Relaxed structures: Al0.625Ga0.375As0.4375P0.5625/Al0.25Ga0.75As0.375P0.625 on GaAs(001)

Each layer is strained to the substrate's lattice, and an alloy is one quasirandom cell.

A superlattice of the two layers (Al22As21Ga26P27), relaxed in r2SCAN:
96
Lattice="7.9917 0 0 0 7.9917 0 0 0 32.5132" pbc="T T T"
Ga 4.045 0.041 0.694
Al 7.94 0.015 0.711
Al 4.042 3.955 0.73
Al 7.946 3.982 0.744
As 1.996 0.016 2.07
P 5.993 0.015 2.08
As 1.999 3.982 2.094
P 5.993 3.983 2.09
Al 5.995 2.002 3.426
Al 6.023 5.992 3.384
Al 1.996 1.992 3.506
Al 1.962 6.001 3.463
P 4.017 2.005 4.775
P 7.969 2.003 4.773
As 4.015 5.991 4.791
P 7.967 5.989 4.766
Ga 7.942 0.004 6.077
Ga 4.047 0.057 6.13
Al 7.981 3.992 6.106
Ga 4.005 3.943 6.16
As 1.984 0.012 7.461
P 6.011 0.015 7.457
P 1.982 3.982 7.454
P 6.009 3.982 7.453
Al 5.998 5.993 8.743
Ga 1.947 2.041 8.839
Ga 6.043 1.999 8.785
Al 1.996 5.948 8.802
As 4.018 2.007 10.181
P 7.968 2.005 10.178
As 4.02 5.988 10.176
As 7.969 5.99 10.179
Al 7.947 0.052 11.536
Al 7.936 3.947 11.539
Ga 4.043 0.003 11.588
Al 4.054 3.999 11.596
As 1.978 0.016 12.933
P 6.016 0.016 12.936
As 1.98 3.98 12.907
P 6.015 3.981 12.935
Al 6.052 5.989 14.233
Al 1.998 2.011 14.345
Al 5.998 2.004 14.279
Al 1.938 5.981 14.299
P 4.013 2.015 15.616
P 7.978 2.012 15.622
As 4.012 5.976 15.594
P 7.973 5.977 15.639
Ga 4.005 0.037 16.93
Ga 7.983 0.009 16.921
Ga 4.007 3.959 17.002
Ga 7.98 3.982 16.99
As 2 0.013 18.318
As 5.992 0.012 18.334
P 1.999 3.979 18.312
P 5.991 3.978 18.332
Al 2.029 2.045 19.698
Ga 5.961 2.043 19.713
Ga 2 5.944 19.651
Ga 5.992 5.943 19.664
P 3.993 2.013 21.049
As 0.005 2.01 21.083
As 0.002 5.979 21.069
As 3.994 5.979 21.064
Ga 3.996 0.052 22.413
Ga 3.996 3.944 22.433
Al 0 3.996 22.486
Al 0 7.99 22.465
P 2.014 0.013 23.759
P 5.977 0.012 23.757
P 2.015 3.982 23.763
P 5.977 3.983 23.76
Ga 2.052 5.988 25.049
Al 2.006 2.003 25.092
Ga 5.988 2.003 25.096
Ga 5.938 5.988 25.052
P 0.003 2.012 26.402
P 3.994 2.01 26.406
As 0 5.982 26.408
P 3.993 5.982 26.408
Ga 3.992 0 27.686
Ga 0.004 0.053 27.735
Ga 3.994 3.995 27.748
Ga 0.003 3.944 27.796
As 2.016 0.015 29.12
As 5.977 0.012 29.097
P 2.017 3.98 29.11
P 5.976 3.982 29.086
Ga 5.991 5.943 30.422
Al 2.057 2.046 30.501
Ga 5.936 2.048 30.467
Ga 1.999 5.944 30.452
As 7.978 2.015 31.826
As 7.975 5.977 31.849
P 4.013 2.018 31.866
As 4.012 5.975 31.852
